Relaxed structures from a DFT study of the fcc Rh(111) / 3.6 O atoms per nm² / fcc Rh(111) junction

They can include metastable forms and reference structures, such as a clean host or a free molecule. Learned potentials proposed many of the starting structures, and made any amorphous part.

The stack (2 O and 89 Rh atoms), relaxed in r2SCAN under constraints:
91
Lattice="8.0627 0 0 -4.0313 6.9825 0 0 0 33" pbc="T T F"
Rh 0 1.552 6.5
Rh 2.688 1.552 6.5
Rh 5.375 1.552 6.5
Rh -1.344 3.879 6.5
Rh 1.344 3.879 6.5
Rh 4.031 3.879 6.5
Rh -2.688 6.207 6.5
Rh 0 6.207 6.5
Rh 2.688 6.207 6.5
Rh 1.344 0.776 8.694
Rh 4.031 0.776 8.694
Rh 6.719 0.776 8.694
Rh 0 3.103 8.694
Rh 2.688 3.103 8.694
Rh 5.375 3.103 8.694
Rh -1.344 5.431 8.694
Rh 1.344 5.431 8.694
Rh 4.031 5.431 8.694
Rh 2.696 0.002 10.858
Rh 5.375 0 10.873
Rh 8.054 0.002 10.858
Rh -1.349 2.337 10.857
Rh 1.344 2.326 10.865
Rh 4.037 2.337 10.857
Rh -2.688 4.663 10.863
Rh 0 4.657 10.872
Rh 2.688 4.657 10.872
Rh -0.026 1.568 13.047
Rh 2.714 1.568 13.047
Rh -2.688 6.266 12.977
Rh 5.375 1.559 13.099
Rh -1.354 3.88 13.077
Rh 1.344 3.874 13.075
Rh 4.041 3.88 13.077
Rh 0.009 6.217 13.099
Rh 2.678 6.217 13.099
O -2.688 6.637 14.884
Rh -0.089 3.085 15.234
Rh 2.777 3.085 15.234
Rh 4.054 0.757 15.313
Rh 6.696 0.757 15.313
Rh 5.375 3.075 15.307
Rh 1.344 5.415 15.31
Rh -1.26 5.412 15.378
Rh 3.947 5.412 15.378
O 1.344 1.887 15.752
Rh 4.034 2.266 17.518
Rh 6.716 2.266 17.518
Rh 0.008 4.594 17.532
Rh 2.679 4.594 17.532
Rh 5.375 4.606 17.548
Rh 1.344 6.916 17.526
Rh -1.329 6.911 17.577
Rh 4.016 6.911 17.577
Rh 1.344 2.204 17.67
Rh 1.344 0.683 19.792
Rh 4.031 0.71 19.761
Rh 6.719 0.71 19.761
Rh -0.017 3.041 19.77
Rh 2.704 3.041 19.77
Rh 5.375 3.034 19.759
Rh -1.34 5.353 19.77
Rh 1.344 5.357 19.754
Rh 4.027 5.353 19.77
Rh 1.344 2.25 21.973
Rh 4.033 2.247 21.969
Rh 6.717 2.247 21.97
Rh 0.001 4.577 21.97
Rh 2.686 4.577 21.97
Rh 5.375 4.576 21.967
Rh -1.341 6.905 21.973
Rh 1.344 6.905 21.961
Rh 4.028 6.905 21.973
Rh 0 1.474 24.135
Rh 2.687 1.474 24.135
Rh 5.375 1.474 24.135
Rh -1.344 3.801 24.135
Rh 1.344 3.801 24.135
Rh 4.031 3.801 24.135
Rh -2.688 6.129 24.135
Rh 0 6.129 24.135
Rh 2.687 6.129 24.135
Rh 1.344 0.698 26.329
Rh 4.031 0.698 26.329
Rh 6.719 0.698 26.329
Rh 0 3.025 26.329
Rh 2.687 3.025 26.329
Rh 5.375 3.025 26.329
Rh -1.344 5.353 26.329
Rh 1.344 5.353 26.329
Rh 4.031 5.353 26.329

The stack (2 O and 89 Rh atoms), relaxed in r2SCAN under constraints:
91
Lattice="8.0627 0 0 -4.0313 6.9825 0 0 0 33" pbc="T T F"
Rh 0 1.552 6.5
Rh 2.688 1.552 6.5
Rh 5.375 1.552 6.5
Rh -1.344 3.879 6.5
Rh 1.344 3.879 6.5
Rh 4.031 3.879 6.5
Rh -2.688 6.207 6.5
Rh 0 6.207 6.5
Rh 2.688 6.207 6.5
Rh 1.344 0.776 8.694
Rh 4.031 0.776 8.694
Rh 6.719 0.776 8.694
Rh 0 3.103 8.694
Rh 2.688 3.103 8.694
Rh 5.375 3.103 8.694
Rh -1.344 5.431 8.694
Rh 1.344 5.431 8.694
Rh 4.031 5.431 8.694
Rh 0.003 -0.001 10.861
Rh 2.699 0.006 10.874
Rh -1.341 2.326 10.866
Rh 1.342 2.327 10.861
Rh 4.034 2.329 10.866
Rh -2.686 4.656 10.867
Rh -0.001 4.652 10.863
Rh 2.688 4.654 10.866
Rh 1.347 6.981 10.865
Rh -0.003 1.548 13.078
Rh 2.683 1.545 13.066
Rh 5.371 1.55 13.07
Rh -1.347 3.876 13.078
Rh 1.345 3.872 13.07
Rh 4.031 3.874 13.073
Rh -2.696 6.194 13.082
Rh -0.014 6.206 13.059
Rh 2.688 6.208 13.063
Rh 1.318 5.431 15.233
Rh 3.982 5.402 15.224
Rh 1.355 0.784 15.264
Rh 4.017 0.781 15.262
Rh 6.707 0.78 15.258
Rh 0.011 3.094 15.273
Rh 2.672 3.086 15.277
Rh 5.363 3.09 15.283
Rh -1.336 5.437 15.277
O 3.587 5.173 17.14
Rh 5.366 0.108 17.417
Rh -0.018 4.6 17.405
Rh 2.705 0.036 17.464
Rh 0.026 0.056 17.509
Rh -1.317 2.342 17.483
Rh 1.37 2.334 17.481
Rh 4.016 2.344 17.484
Rh -2.641 4.616 17.536
O 1.492 5.392 18.534
Rh 0.074 1.547 19.742
Rh 2.768 1.537 19.711
Rh 5.455 1.569 19.719
Rh -1.28 3.863 19.73
Rh 1.449 3.761 19.774
Rh 4.125 3.848 19.77
Rh -2.604 6.193 19.752
Rh 0.033 6.226 19.756
Rh 2.86 6.243 19.81
Rh -1.251 2.315 21.956
Rh 1.441 2.316 21.965
Rh 4.123 2.309 21.959
Rh -2.589 4.64 21.963
Rh 0.093 4.639 21.969
Rh 2.783 4.639 21.975
Rh -3.935 6.967 21.972
Rh -1.24 6.964 21.952
Rh 1.436 6.971 21.978
Rh 1.437 0.763 24.129
Rh 4.125 0.763 24.129
Rh 6.813 0.763 24.129
Rh 0.094 3.09 24.129
Rh 2.781 3.09 24.129
Rh 5.469 3.09 24.129
Rh -1.25 5.418 24.129
Rh 1.437 5.418 24.129
Rh 4.125 5.418 24.129
Rh 0.094 1.538 26.324
Rh 2.781 1.538 26.324
Rh 5.469 1.538 26.324
Rh -1.25 3.866 26.324
Rh 1.437 3.866 26.324
Rh 4.125 3.866 26.324
Rh -2.594 6.193 26.324
Rh 0.094 6.193 26.324
Rh 2.781 6.193 26.324

The stack (2 O and 89 Rh atoms), relaxed in r2SCAN under constraints:
91
Lattice="8.0627 0 0 -4.0313 6.9825 0 0 0 33" pbc="T T F"
Rh 0 1.552 6.5
Rh 2.688 1.552 6.5
Rh 5.375 1.552 6.5
Rh -1.344 3.879 6.5
Rh 1.344 3.879 6.5
Rh 4.031 3.879 6.5
Rh -2.688 6.207 6.5
Rh 0 6.207 6.5
Rh 2.688 6.207 6.5
Rh 1.344 0.776 8.694
Rh 4.031 0.776 8.694
Rh 6.719 0.776 8.694
Rh 0 3.103 8.694
Rh 2.688 3.103 8.694
Rh 5.375 3.103 8.694
Rh -1.344 5.431 8.694
Rh 1.344 5.431 8.694
Rh 4.031 5.431 8.694
Rh 6.706 2.335 10.846
Rh 5.373 0.001 10.866
Rh 1.348 2.327 10.871
Rh 4.023 2.327 10.873
Rh -2.691 4.662 10.874
Rh -0.002 4.655 10.866
Rh 2.687 4.655 10.867
Rh -4.029 6.978 10.87
Rh -1.34 6.98 10.85
Rh -0.038 1.573 13.01
Rh 0.043 6.182 13.048
Rh 2.687 1.558 13.078
Rh 5.377 1.565 13.06
Rh -1.355 3.871 13.059
Rh 1.346 3.88 13.069
Rh 4.025 3.883 13.07
Rh -2.694 6.207 13.076
Rh 2.688 6.206 13.068
O 2.13 0.317 14.647
Rh 6.642 0.73 15.245
Rh 0.003 3.19 15.246
Rh 4.005 0.818 15.328
Rh 2.69 3.148 15.322
Rh 5.345 3.119 15.305
Rh -1.394 5.431 15.329
Rh 1.342 5.432 15.307
Rh 3.994 5.406 15.323
O 0.351 1.348 15.733
Rh 2.707 1.555 17.55
Rh 5.364 1.551 17.525
Rh -1.352 3.883 17.525
Rh 1.354 3.874 17.53
Rh 4.043 3.869 17.529
Rh -0.006 6.208 17.534
Rh 2.695 6.196 17.531
Rh 0.042 1.523 17.648
Rh -2.683 6.184 17.55
Rh -1.34 2.322 19.735
Rh 1.354 2.332 19.747
Rh 4.043 2.325 19.74
Rh 0.002 4.648 19.719
Rh 2.692 4.648 19.729
Rh 5.381 4.641 19.739
Rh -1.345 6.979 19.728
Rh 1.348 6.979 19.719
Rh 4.029 6.965 19.747
Rh 1.343 0.771 21.942
Rh 4.029 0.768 21.941
Rh 6.714 0.771 21.942
Rh -0.004 3.102 21.942
Rh 2.685 3.099 21.941
Rh 5.362 3.105 21.932
Rh -1.343 5.428 21.94
Rh 1.339 5.428 21.935
Rh 4.028 5.426 21.942
Rh -0.002 1.548 24.111
Rh 2.685 1.548 24.111
Rh 5.373 1.548 24.111
Rh -1.346 3.876 24.111
Rh 1.341 3.876 24.111
Rh 4.029 3.876 24.111
Rh -2.69 6.203 24.111
Rh -0.002 6.203 24.111
Rh 2.685 6.203 24.111
Rh 1.341 2.324 26.305
Rh 4.029 2.324 26.305
Rh 6.717 2.324 26.305
Rh -0.002 4.652 26.305
Rh 2.685 4.652 26.305
Rh 5.373 4.652 26.305
Rh -1.346 6.979 26.305
Rh 1.341 6.979 26.305
Rh 4.029 6.979 26.305

The stack (2 O and 90 Rh atoms), relaxed in r2SCAN under constraints:
92
Lattice="8.0627 0 0 -4.0313 6.9825 0 0 0 33" pbc="T T F"
Rh 0 1.552 6.5
Rh 2.688 1.552 6.5
Rh 5.375 1.552 6.5
Rh -1.344 3.879 6.5
Rh 1.344 3.879 6.5
Rh 4.031 3.879 6.5
Rh -2.688 6.207 6.5
Rh 0 6.207 6.5
Rh 2.688 6.207 6.5
Rh 1.344 0.776 8.694
Rh 4.031 0.776 8.694
Rh 6.719 0.776 8.694
Rh 0 3.103 8.694
Rh 2.688 3.103 8.694
Rh 5.375 3.103 8.694
Rh -1.344 5.431 8.694
Rh 1.344 5.431 8.694
Rh 4.031 5.431 8.694
Rh 1.343 2.328 10.846
Rh -1.344 6.981 10.846
Rh 5.38 0 10.859
Rh 4.03 2.327 10.869
Rh 6.721 2.322 10.856
Rh 0.001 4.656 10.855
Rh 2.69 4.66 10.859
Rh 5.372 4.659 10.856
Rh 4.025 6.977 10.857
Rh 1.391 3.849 13.041
Rh -1.382 3.857 13.023
Rh -0.002 6.262 13.042
Rh 0.022 1.541 13.068
Rh 2.67 1.541 13.078
Rh 5.378 1.546 13.086
Rh 4.029 3.885 13.085
Rh -2.685 6.23 13.07
Rh 2.677 6.201 13.132
Rh 0.012 4.662 15.016
Rh -1.184 2.22 15.243
Rh -2.701 4.845 15.245
Rh 3.878 2.241 15.283
Rh 2.68 0.002 15.364
Rh 1.341 2.321 15.362
Rh 2.671 4.653 15.38
Rh 1.332 6.971 15.381
Rh 4.014 6.972 15.383
O 5.41 3.121 16.068
O -0.077 4.611 16.925
Rh 1.314 0.759 17.65
Rh 3.999 0.759 17.637
Rh 2.659 3.081 17.637
Rh 6.681 0.746 17.664
Rh 3.987 5.41 17.665
Rh 1.451 5.49 17.729
Rh -0.031 2.889 17.761
Rh -1.546 5.511 17.76
Rh 5.324 3.073 17.978
Rh -0.044 1.505 19.934
Rh 2.651 1.528 19.881
Rh 1.302 3.851 19.924
Rh -2.749 6.19 19.935
Rh -0.043 6.182 19.923
Rh 2.655 6.186 19.933
Rh 5.327 1.489 19.957
Rh -1.365 3.866 19.976
Rh 3.955 3.866 19.957
Rh 1.301 2.292 22.129
Rh 3.984 2.298 22.138
Rh 6.68 2.293 22.144
Rh -0.038 4.63 22.139
Rh 2.638 4.633 22.144
Rh 5.327 4.634 22.143
Rh 1.303 6.947 22.144
Rh -1.393 6.96 22.129
Rh 3.987 6.954 22.164
Rh 1.3 0.748 24.311
Rh 3.987 0.748 24.311
Rh 6.675 0.748 24.311
Rh -0.044 3.076 24.311
Rh 2.644 3.076 24.311
Rh 5.331 3.076 24.311
Rh -1.388 5.403 24.311
Rh 1.3 5.403 24.311
Rh 3.987 5.403 24.311
Rh -0.044 1.524 26.506
Rh 2.644 1.524 26.506
Rh 5.331 1.524 26.506
Rh -1.388 3.851 26.506
Rh 1.3 3.851 26.506
Rh 3.987 3.851 26.506
Rh -2.732 6.179 26.506
Rh -0.044 6.179 26.506
Rh 2.644 6.179 26.506

The stack (2 O and 88 Rh atoms), relaxed in r2SCAN under constraints:
90
Lattice="8.0627 0 0 -4.0313 6.9825 0 0 0 33" pbc="T T F"
Rh 0 1.552 6.5
Rh 2.688 1.552 6.5
Rh 5.375 1.552 6.5
Rh -1.344 3.879 6.5
Rh 1.344 3.879 6.5
Rh 4.031 3.879 6.5
Rh -2.688 6.207 6.5
Rh 0 6.207 6.5
Rh 2.688 6.207 6.5
Rh 1.344 0.776 8.694
Rh 4.031 0.776 8.694
Rh 6.719 0.776 8.694
Rh 0 3.103 8.694
Rh 2.688 3.103 8.694
Rh 5.375 3.103 8.694
Rh -1.344 5.431 8.694
Rh 1.344 5.431 8.694
Rh 4.031 5.431 8.694
Rh 1.356 2.322 10.852
Rh 4.036 2.325 10.867
Rh 6.72 2.324 10.86
Rh -2.685 4.651 10.865
Rh 0.002 4.652 10.869
Rh 2.691 4.655 10.861
Rh -4.014 6.981 10.871
Rh -1.323 6.971 10.874
Rh 1.345 6.979 10.869
Rh 0.001 1.547 13.061
Rh 5.391 1.549 13.073
Rh 2.672 1.554 13.063
Rh -1.34 3.858 13.07
Rh 1.364 3.856 13.061
Rh 4.024 3.878 13.085
Rh -2.707 6.211 13.064
Rh 0.054 6.16 13.065
Rh 2.712 6.204 13.07
O 0.438 5.876 15.002
Rh 1.308 0.797 15.245
Rh 4.014 0.802 15.284
Rh 6.735 0.797 15.264
Rh -0.001 3.099 15.257
Rh 2.653 3.131 15.253
Rh 5.362 3.112 15.272
Rh -1.432 5.392 15.305
Rh 3.977 5.433 15.264
Rh 0.007 0.033 17.444
Rh 5.389 0.081 17.443
Rh 1.319 2.332 17.44
Rh 2.687 4.66 17.407
Rh 2.633 0.02 17.483
Rh -1.357 2.398 17.457
Rh 4.012 2.353 17.459
Rh -2.684 4.656 17.466
O 0.828 5.196 17.652
Rh -0.052 3.104 19.645
Rh 5.339 3.121 19.646
Rh 1.237 5.407 19.621
Rh 3.999 5.452 19.648
Rh 1.295 0.788 19.659
Rh 3.973 0.791 19.657
Rh 6.696 0.802 19.654
Rh 2.636 3.104 19.652
Rh -1.41 5.439 19.65
Rh 5.331 1.559 21.848
Rh -1.387 3.891 21.849
Rh 1.299 3.893 21.842
Rh 3.984 3.892 21.846
Rh -0.044 6.217 21.845
Rh 2.627 6.21 21.828
Rh -0.053 1.555 21.854
Rh 2.642 1.563 21.851
Rh -2.744 6.215 21.856
Rh 2.646 0.014 24.019
Rh 5.334 0.014 24.019
Rh 8.021 0.014 24.019
Rh 1.303 2.341 24.019
Rh 3.99 2.341 24.019
Rh 6.678 2.341 24.019
Rh -0.041 4.669 24.019
Rh 2.646 4.669 24.019
Rh 5.334 4.669 24.019
Rh 1.303 0.79 26.213
Rh 3.99 0.79 26.213
Rh 6.678 0.79 26.213
Rh -0.041 3.117 26.213
Rh 2.646 3.117 26.213
Rh 5.334 3.117 26.213
Rh -1.385 5.445 26.213
Rh 1.303 5.445 26.213
Rh 3.99 5.445 26.213

One of the parted halves (1 O and 36 Rh atoms), relaxed in r2SCAN with the first 18 atoms held:
37
Lattice="8.0627 0 0 -4.0313 6.9825 0 0 0 33" pbc="T T F"
Rh 2.651 0.028 24.129
Rh 5.339 0.028 24.129
Rh 8.026 0.028 24.129
Rh 1.308 2.356 24.129
Rh 3.995 2.356 24.129
Rh 6.683 2.356 24.129
Rh -0.036 4.683 24.129
Rh 2.651 4.683 24.129
Rh 5.339 4.683 24.129
Rh -0.036 1.58 26.324
Rh 2.651 1.58 26.324
Rh 5.339 1.58 26.324
Rh -1.38 3.908 26.324
Rh 1.308 3.908 26.324
Rh 3.995 3.908 26.324
Rh -2.724 6.235 26.324
Rh -0.036 6.235 26.324
Rh 2.651 6.235 26.324
O 2.653 3.124 18.575
Rh 2.652 1.529 19.731
Rh 1.272 3.929 19.738
Rh 4.033 3.929 19.738
Rh -0.067 1.563 19.832
Rh 5.372 1.563 19.832
Rh -1.379 3.904 19.808
Rh -2.723 6.232 19.811
Rh -0.035 6.232 19.811
Rh 2.652 6.27 19.834
Rh 1.315 0.81 21.971
Rh 3.989 0.81 21.971
Rh 6.683 0.805 22.003
Rh -0.028 3.136 21.972
Rh 2.652 3.133 22.012
Rh 5.331 3.136 21.972
Rh -1.38 5.46 21.989
Rh 1.309 5.452 21.972
Rh 3.995 5.452 21.972

One of the parted halves (1 O and 45 Rh atoms), relaxed in r2SCAN with the first 18 atoms held:
46
Lattice="8.0627 0 0 -4.0313 6.9825 0 0 0 33" pbc="T T F"
Rh 0 1.552 6.5
Rh 2.688 1.552 6.5
Rh 5.375 1.552 6.5
Rh -1.344 3.879 6.5
Rh 1.344 3.879 6.5
Rh 4.031 3.879 6.5
Rh -2.688 6.207 6.5
Rh 0 6.207 6.5
Rh 2.688 6.207 6.5
Rh 1.344 0.776 8.694
Rh 4.031 0.776 8.694
Rh 6.719 0.776 8.694
Rh 0 3.103 8.694
Rh 2.688 3.103 8.694
Rh 5.375 3.103 8.694
Rh -1.344 5.431 8.694
Rh 1.344 5.431 8.694
Rh 4.031 5.431 8.694
Rh 5.375 0 10.837
Rh 2.693 0 10.882
Rh 8.057 0 10.882
Rh 1.344 2.328 10.876
Rh 4.034 2.323 10.882
Rh 6.716 2.323 10.882
Rh -2.688 4.655 10.876
Rh 0.002 4.659 10.883
Rh 2.685 4.659 10.883
Rh -0.004 1.551 13.066
Rh 2.692 1.551 13.066
Rh 5.375 1.562 13.079
Rh -1.349 3.884 13.055
Rh 1.344 3.886 13.066
Rh 4.036 3.884 13.055
Rh -2.688 6.203 13.053
Rh -0.007 6.205 13.077
Rh 2.695 6.205 13.077
Rh 1.344 0.818 15.216
Rh 4.03 0.779 15.209
Rh 6.721 0.779 15.209
Rh 0.036 3.086 15.214
Rh 2.652 3.086 15.214
Rh 1.344 5.431 15.209
Rh 5.375 3.069 15.309
Rh -1.306 5.455 15.309
Rh 3.994 5.455 15.309
O -2.688 4.662 16.482

One of the parted halves (1 O and 44 Rh atoms), relaxed in r2SCAN with the first 18 atoms held:
45
Lattice="8.0627 0 0 -4.0313 6.9825 0 0 0 33" pbc="T T F"
Rh 2.651 0.028 24.129
Rh 5.339 0.028 24.129
Rh 8.026 0.028 24.129
Rh 1.308 2.356 24.129
Rh 3.995 2.356 24.129
Rh 6.683 2.356 24.129
Rh -0.036 4.683 24.129
Rh 2.651 4.683 24.129
Rh 5.339 4.683 24.129
Rh -0.036 1.58 26.324
Rh 2.651 1.58 26.324
Rh 5.339 1.58 26.324
Rh -1.38 3.908 26.324
Rh 1.308 3.908 26.324
Rh 3.995 3.908 26.324
Rh -2.724 6.235 26.324
Rh -0.036 6.235 26.324
Rh 2.651 6.235 26.324
O 2.651 1.65 16.421
Rh -1.38 6.971 17.528
Rh 1.252 2.38 17.571
Rh 4.052 2.381 17.57
Rh 6.683 2.358 17.613
Rh -2.696 4.697 17.633
Rh -0.063 4.698 17.633
Rh 5.375 0.001 17.653
Rh 7.991 0 17.653
Rh 1.344 3.919 19.721
Rh 3.959 3.919 19.721
Rh -0.034 1.59 19.756
Rh 2.651 1.595 19.805
Rh 5.336 1.59 19.756
Rh -1.38 3.897 19.788
Rh -2.724 6.238 19.759
Rh -0.036 6.238 19.759
Rh 2.652 6.199 19.751
Rh 1.299 0.803 21.95
Rh 4.004 0.803 21.95
Rh -0.038 3.129 21.95
Rh 5.341 3.129 21.95
Rh 1.308 5.457 21.949
Rh 3.994 5.457 21.949
Rh 6.682 0.802 21.956
Rh 2.651 3.138 21.95
Rh -1.38 5.455 21.952

One of the parted halves (2 O and 44 Rh atoms), relaxed in r2SCAN with the first 18 atoms held:
46
Lattice="8.0627 0 0 -4.0313 6.9825 0 0 0 33" pbc="T T F"
Rh 2.651 0.028 24.129
Rh 5.339 0.028 24.129
Rh 8.026 0.028 24.129
Rh 1.308 2.356 24.129
Rh 3.995 2.356 24.129
Rh 6.683 2.356 24.129
Rh -0.036 4.683 24.129
Rh 2.651 4.683 24.129
Rh 5.339 4.683 24.129
Rh -0.036 1.58 26.324
Rh 2.651 1.58 26.324
Rh 5.339 1.58 26.324
Rh -1.38 3.908 26.324
Rh 1.308 3.908 26.324
Rh 3.995 3.908 26.324
Rh -2.724 6.235 26.324
Rh -0.036 6.235 26.324
Rh 2.651 6.235 26.324
O 5.294 3.154 16.374
O 0.02 6.2 16.43
Rh 2.618 0.047 17.547
Rh -1.351 2.338 17.524
Rh 5.399 0.009 17.586
Rh -0.022 0.061 17.645
Rh 1.287 2.328 17.644
Rh 3.941 2.403 17.579
Rh 0.009 4.641 17.586
Rh 5.266 4.706 17.578
Rh 1.336 3.929 19.729
Rh 2.648 6.197 19.728
Rh -0.053 1.589 19.775
Rh 2.663 1.578 19.751
Rh 5.341 1.574 19.769
Rh -1.375 3.908 19.767
Rh 3.971 3.919 19.774
Rh -2.717 6.225 19.751
Rh -0.025 6.229 19.804
Rh 3.991 0.813 21.947
Rh 6.686 0.806 21.945
Rh -0.036 3.129 21.946
Rh 2.649 3.127 21.945
Rh -1.389 5.459 21.946
Rh 3.998 5.463 21.947
Rh 1.299 0.808 21.994
Rh 5.34 3.131 21.954
Rh 1.312 5.457 21.952

One of the parted halves (1 O and 54 Rh atoms), relaxed in r2SCAN with the first 18 atoms held:
55
Lattice="8.0627 0 0 -4.0313 6.9825 0 0 0 33" pbc="T T F"
Rh 0 1.552 6.5
Rh 2.688 1.552 6.5
Rh 5.375 1.552 6.5
Rh -1.344 3.879 6.5
Rh 1.344 3.879 6.5
Rh 4.031 3.879 6.5
Rh -2.688 6.207 6.5
Rh 0 6.207 6.5
Rh 2.688 6.207 6.5
Rh 1.344 0.776 8.694
Rh 4.031 0.776 8.694
Rh 6.719 0.776 8.694
Rh 0 3.103 8.694
Rh 2.688 3.103 8.694
Rh 5.375 3.103 8.694
Rh -1.344 5.431 8.694
Rh 1.344 5.431 8.694
Rh 4.031 5.431 8.694
Rh 0.005 0.002 10.866
Rh 5.371 0.002 10.866
Rh -1.343 2.328 10.863
Rh 1.344 2.327 10.866
Rh 4.031 2.327 10.866
Rh 2.688 4.649 10.867
Rh -2.686 4.653 10.863
Rh -0.001 4.653 10.863
Rh -1.343 6.981 10.866
Rh 2.688 6.206 13.034
Rh -0.003 1.547 13.085
Rh 5.379 1.547 13.085
Rh 2.688 1.552 13.08
Rh -1.343 3.879 13.076
Rh 1.345 3.884 13.085
Rh 4.031 3.884 13.085
Rh -2.693 6.206 13.085
Rh 0.006 6.206 13.085
Rh -0.005 3.106 15.243
Rh 5.381 3.107 15.244
Rh -1.343 5.424 15.243
Rh 1.341 0.774 15.253
Rh 4.035 0.773 15.254
Rh 6.719 0.781 15.267
Rh 2.688 3.108 15.253
Rh 1.338 5.428 15.266
Rh 4.037 5.428 15.266
Rh 0.004 0.005 17.398
Rh 2.688 0.041 17.403
Rh 5.372 0.006 17.398
Rh 1.379 2.311 17.403
Rh 3.997 2.311 17.403
Rh 2.688 4.652 17.399
Rh 6.72 2.29 17.499
Rh 0.038 4.68 17.497
Rh 5.337 4.681 17.497
O -1.343 3.884 18.671

One of the parted halves (1 O and 35 Rh atoms), relaxed in r2SCAN with the first 18 atoms held:
36
Lattice="8.0627 0 0 -4.0313 6.9825 0 0 0 33" pbc="T T F"
Rh 2.651 0.028 24.129
Rh 5.339 0.028 24.129
Rh 8.026 0.028 24.129
Rh 1.308 2.356 24.129
Rh 3.995 2.356 24.129
Rh 6.683 2.356 24.129
Rh -0.036 4.683 24.129
Rh 2.651 4.683 24.129
Rh 5.339 4.683 24.129
Rh -0.036 1.58 26.324
Rh 2.651 1.58 26.324
Rh 5.339 1.58 26.324
Rh -1.38 3.908 26.324
Rh 1.308 3.908 26.324
Rh 3.995 3.908 26.324
Rh -2.724 6.235 26.324
Rh -0.036 6.235 26.324
Rh 2.651 6.235 26.324
O 4.069 0.761 18.64
Rh 2.623 1.596 19.738
Rh -0.008 1.598 19.839
Rh 5.404 1.618 19.775
Rh -1.38 3.909 19.814
Rh 1.309 3.871 19.839
Rh -0.034 6.159 19.772
Rh 3.991 3.954 19.859
Rh -2.758 6.215 19.858
Rh 6.678 0.774 21.944
Rh 1.334 5.481 21.944
Rh 1.313 0.801 21.974
Rh 4.009 0.798 22.016
Rh -0.041 3.137 22.003
Rh 2.658 3.13 21.975
Rh 5.343 3.126 21.973
Rh -1.37 5.463 21.974
Rh 3.973 5.474 21.975

One of the parted halves (1 O and 53 Rh atoms), relaxed in r2SCAN with the first 18 atoms held:
54
Lattice="8.0627 0 0 -4.0313 6.9825 0 0 0 33" pbc="T T F"
Rh 0 1.552 6.5
Rh 2.688 1.552 6.5
Rh 5.375 1.552 6.5
Rh -1.344 3.879 6.5
Rh 1.344 3.879 6.5
Rh 4.031 3.879 6.5
Rh -2.688 6.207 6.5
Rh 0 6.207 6.5
Rh 2.688 6.207 6.5
Rh 1.344 0.776 8.694
Rh 4.031 0.776 8.694
Rh 6.719 0.776 8.694
Rh 0 3.103 8.694
Rh 2.688 3.103 8.694
Rh 5.375 3.103 8.694
Rh -1.344 5.431 8.694
Rh 1.344 5.431 8.694
Rh 4.031 5.431 8.694
Rh 1.347 2.331 10.863
Rh 4.032 2.329 10.863
Rh 6.714 2.33 10.863
Rh 0.001 4.655 10.859
Rh 2.688 4.654 10.868
Rh 5.372 4.652 10.862
Rh -1.345 6.981 10.89
Rh 1.344 6.98 10.859
Rh 4.028 6.977 10.863
Rh 0.005 1.548 13.028
Rh 5.376 1.548 13.079
Rh 2.682 1.553 13.087
Rh -1.34 3.879 13.079
Rh 1.34 3.877 13.083
Rh 4.032 3.878 13.076
Rh -2.692 6.211 13.087
Rh -0.001 6.207 13.08
Rh 2.687 6.21 13.084
Rh 4.033 0.768 15.236
Rh 5.369 3.107 15.246
Rh -1.337 5.431 15.235
Rh 1.358 0.767 15.259
Rh 6.716 0.765 15.251
Rh 0.008 3.111 15.25
Rh 2.687 3.142 15.278
Rh 1.369 5.416 15.261
Rh 3.997 5.412 15.281
Rh 0.02 0.008 17.371
Rh 1.352 2.306 17.368
Rh 6.715 2.332 17.392
Rh 4.025 2.382 17.371
Rh 5.328 4.632 17.371
Rh 2.656 0.017 17.484
Rh 5.424 0.029 17.463
Rh -0.003 4.601 17.464
O 0.039 6.187 18.63

One of the parted halves (1 O and 36 Rh atoms), relaxed in r2SCAN with the first 18 atoms held:
37
Lattice="8.0627 0 0 -4.0313 6.9825 0 0 0 33" pbc="T T F"
Rh 2.651 0.028 24.129
Rh 5.339 0.028 24.129
Rh 8.026 0.028 24.129
Rh 1.308 2.356 24.129
Rh 3.995 2.356 24.129
Rh 6.683 2.356 24.129
Rh -0.036 4.683 24.129
Rh 2.651 4.683 24.129
Rh 5.339 4.683 24.129
Rh -0.036 1.58 26.324
Rh 2.651 1.58 26.324
Rh 5.339 1.58 26.324
Rh -1.38 3.908 26.324
Rh 1.308 3.908 26.324
Rh 3.995 3.908 26.324
Rh -2.724 6.235 26.324
Rh -0.036 6.235 26.324
Rh 2.651 6.235 26.324
O 5.341 3.123 18.576
Rh 5.338 1.527 19.731
Rh -1.343 3.928 19.739
Rh 3.957 3.927 19.738
Rh -0.005 1.561 19.832
Rh 2.62 1.562 19.832
Rh 1.308 3.902 19.808
Rh -0.037 6.231 19.811
Rh 2.652 6.23 19.81
Rh -2.724 6.269 19.833
Rh 1.308 0.805 22.002
Rh 4.002 0.81 21.97
Rh 6.676 0.809 21.971
Rh -0.044 3.135 21.972
Rh 2.66 3.135 21.971
Rh 5.339 3.132 22.012
Rh -1.381 5.451 21.972
Rh 1.307 5.459 21.988
Rh 3.996 5.451 21.972
